Computed properties of Ca2YLu3O8 (Cm)

Ca2YLu3O8 was built from CaLu2O4 (Cmcm; itself a constructed crystal) by replacing 25% of the Lu by Y in an ordered pattern.

How was it computed?
Structure relaxed by r2SCAN in the program VASP. Also run on that structure: the hybrid HSE06 (VASP). Relaxed separately: PBEsol (VASP).

Computing times, on virtual CPUs of a shared Intel Xeon server
Method | k-points | One run
r2SCAN (VASP) | 8×8×3 | not given
r2SCAN (GPAW) | 8×8×3 | 40 min on 8 CPUs
PBEsol (VASP) | 8×8×3 | not given
HSE06 (VASP) | 5×5×2 | not given
One run is the wall time to compute the 14-atom cell from scratch, at fixed geometry with those k-points, plus any analysis of its bands, orbitals and charges, which differs between methods.

What does the calculation predict?
Band gap (eV): r2SCAN gives 3.50, HSE06 gives 4.72, PBEsol gives 2.88
Formation energy (eV/atom): r2SCAN gives −3.666, PBEsol gives −3.436
Volume per atom (Å³): r2SCAN gives 13.62, PBEsol gives 13.37
Harmonic-mean electron mass (m_e): r2SCAN gives 0.746, PBEsol gives 0.747
Harmonic-mean hole mass (m_e): r2SCAN gives 1.43, PBEsol gives 1.36

In r2SCAN the gap is indirect; the valence edge is mainly O p and Lu f; the conduction edge is mainly Lu d and Y d.

What is known of its stability?
At 0 K, the machine-learned potential MACE-MPA-0 finds no imaginary vibration in a supercell of 56 atoms.

Where are the atoms?
The crystal is monoclinic (Cm). Its primitive cell in extended XYZ format, in Å:
14
Lattice="1.6284 -5.4173 -0.0077 1.6284 5.4173 0.0077 0 0.0153 10.8085" pbc="T T T"
O 1.628 5.431 10.773
O 1.628 -5.393 5.396
O 1.628 -0.389 2.728
O 1.628 0.415 8.093
O 1.628 -2.515 6.618
O 1.628 2.554 4.199
O 1.628 2.477 1.22
O 1.628 -2.529 9.568
Ca 1.628 -4.183 2.731
Ca 1.628 4.209 8.114
Y 1.628 -1.442 0.802
Lu 1.628 1.442 9.993
Lu 1.628 1.453 6.205
Lu 1.628 -1.414 4.624